Relaxed surfaces of AuLiSc6I12 (R-3)

Miller indices refer to the conventional cell with roughly a = 14.9 Å, c = 10.2 Å. A slab's termination, or an adsorbate's site, needn't be the most stable one. Unless it was free, the lattice is the bulk crystal's, which may come from another functional.

A (11-20) slab (1 Au, 12 I, 1 Li and 6 Sc atoms), relaxed in r2SCAN+rVV10:
20
Lattice="9.2359 0 0 3.7412 9.469 0 0 0 22.9655" pbc="T T F"
I 5.462 5.151 7.501
I 9.178 3.642 8.557
I 8.263 7.668 9.153
Sc 6.475 3.179 9.405
I 3.753 2.2 9.754
Sc 5.654 6.653 9.96
I 2.724 6.19 10.365
I 7.412 0.779 10.886
Sc 9.003 5.39 10.899
Li 4.618 0 11.483
Au 6.489 4.735 11.483
Sc 3.975 4.079 12.066
I 5.565 8.69 12.08
I 10.253 3.279 12.6
Sc 7.323 2.816 13.005
I 9.224 7.269 13.212
Sc 6.502 6.29 13.561
I 4.714 1.801 13.813
I 3.799 5.827 14.408
I 7.515 4.318 15.464

A (11-20) slab with CO added as an adsorbate (1 Au, 1 C, 12 I, 1 Li, 1 O and 6 Sc atoms), relaxed in r2SCAN+rVV10 with the first 13 atoms held:
22
Lattice="9.2359 0 0 3.7412 9.469 0 0 0 22.9655" pbc="T T F"
I 5.462 5.151 6.251
I 9.178 3.642 7.307
I 8.263 7.668 7.903
Sc 6.475 3.179 8.155
I 3.753 2.2 8.504
Sc 5.654 6.653 8.71
I 2.724 6.19 9.115
I 7.412 0.779 9.636
Sc 9.003 5.39 9.649
Li 4.618 0 10.233
Au 6.489 4.735 10.233
Sc 3.975 4.079 10.816
I 5.565 8.69 10.83
I 10.26 3.308 11.342
Sc 7.321 2.798 11.784
I 9.222 7.277 11.964
Sc 6.499 6.282 12.318
I 4.669 1.811 12.569
C 8.121 0.997 13.125
I 3.791 5.841 13.152
O 8.489 0.165 13.791
I 7.504 4.358 14.24

A (11-20) slab with CO added as an adsorbate (1 Au, 1 C, 12 I, 1 Li, 1 O and 6 Sc atoms), relaxed in r2SCAN+rVV10 with the first 13 atoms held:
22
Lattice="9.2359 0 0 3.7412 9.469 0 0 0 22.9655" pbc="T T F"
I 5.462 5.151 6.251
I 9.178 3.642 7.307
I 8.263 7.668 7.903
Sc 6.475 3.179 8.155
I 3.753 2.2 8.504
Sc 5.654 6.653 8.71
I 2.724 6.19 9.115
I 7.412 0.779 9.636
Sc 9.003 5.39 9.649
Li 4.618 0 10.233
Au 6.489 4.735 10.233
Sc 3.975 4.079 10.816
I 5.565 8.69 10.83
I 10.251 3.273 11.343
Sc 7.323 2.819 11.76
I 9.257 7.257 11.938
Sc 6.508 6.294 12.337
I 4.714 1.791 12.563
I 3.776 5.798 13.157
C 6.528 7.844 14.148
I 7.529 4.291 14.229
O 6.53 8.575 15.006
